Relaxed point defects in Zr5AsP3 (Cm)

Each is one defect in a periodic cell, named by the atoms that it adds and removes. Nearby atoms may have rearranged, and its site needn't be the most stable one. Unless it was free, the lattice is the bulk crystal's, which may come from another functional.

One interstitial He atom (As2HeP6Zr10), relaxed in r2SCAN with the lattice free:
19
Lattice="-6.2104 1.8757 0.1281 -6.2068 -5.6157 0.1308 -10.8923 -5.6165 8.2629" pbc="T T T"
He -6.106 -3.659 0.135
Zr -7.907 0.077 1.048
Zr -8.036 -3.647 1.12
As -9.655 -5.559 1.807
As -9.71 -1.759 1.798
Zr -5.133 -1.751 2.686
Zr -11.325 -3.699 2.815
P -6.788 -3.665 3.366
P -13.027 -5.528 3.519
Zr -14.68 -7.404 4.38
Zr -14.666 -3.659 4.389
P -10.221 -3.66 5.094
P -16.401 -5.532 5.188
Zr -11.933 -5.576 5.815
Zr -18.142 -7.361 5.939
P -13.522 -7.386 6.753
P -13.47 -3.686 6.761
Zr -15.032 -9.293 7.346
Zr -15.163 -5.527 7.406
